Relaxed crystal structures

CdAu2SiO4 (I-4), relaxed in HSE06:
{"group": "I-4", "cell": {"a": 5.928, "c": 6.216}, "sites": [["Au", "2a", 0, 0, 0], ["Au", "2c", 0, 0.5, 0.25], ["Cd", "2b", 0, 0, 0.5], ["Si", "2d", 0, 0.5, 0.75], ["O", "8g", 0.1436, 0.3312, 0.5918]]}

Ag2ZnSiO4 (I-4), relaxed in HSE06:
{"group": "I-4", "cell": {"a": 5.007, "c": 8.356}, "sites": [["Ag", "2a", 0, 0, 0], ["Ag", "2c", 0, 0.5, 0.25], ["Zn", "2b", 0, 0, 0.5], ["Si", "2d", 0, 0.5, 0.75], ["O", "8g", 0.151, 0.2781, 0.6381]]}

Ag2CdSiO4 (I-4), relaxed in HSE06:
{"group": "I-4", "cell": {"a": 5.032, "c": 9.075}, "sites": [["Ag", "2a", 0, 0, 0], ["Ag", "2c", 0, 0.5, 0.25], ["Cd", "2b", 0, 0, 0.5], ["Si", "2d", 0, 0.5, 0.75], ["O", "8g", 0.1715, 0.2951, 0.6468]]}

Ag2HgSiO4 (I-4), relaxed in HSE06:
{"group": "I-4", "cell": {"a": 5.914, "c": 6.294}, "sites": [["Ag", "2a", 0, 0, 0], ["Ag", "2c", 0, 0.5, 0.25], ["Hg", "2b", 0, 0, 0.5], ["Si", "2d", 0, 0.5, 0.75], ["O", "8g", 0.1513, 0.3328, 0.5978]]}

Cu2CdSiO4 (I-4), relaxed in HSE06:
{"group": "I-4", "cell": {"a": 5.693, "c": 5.742}, "sites": [["Cu", "2a", 0, 0, 0], ["Cu", "2c", 0, 0.5, 0.25], ["Cd", "2b", 0, 0, 0.5], ["Si", "2d", 0, 0.5, 0.75], ["O", "8g", 0.1692, 0.3457, 0.5771]]}

Ag2MgSiO4 (I-4), relaxed in HSE06:
{"group": "I-4", "cell": {"a": 4.972, "c": 8.464}, "sites": [["Ag", "2a", 0, 0, 0], ["Ag", "2c", 0, 0.5, 0.25], ["Mg", "2b", 0, 0, 0.5], ["Si", "2d", 0, 0.5, 0.75], ["O", "8g", 0.1482, 0.2764, 0.6379]]}
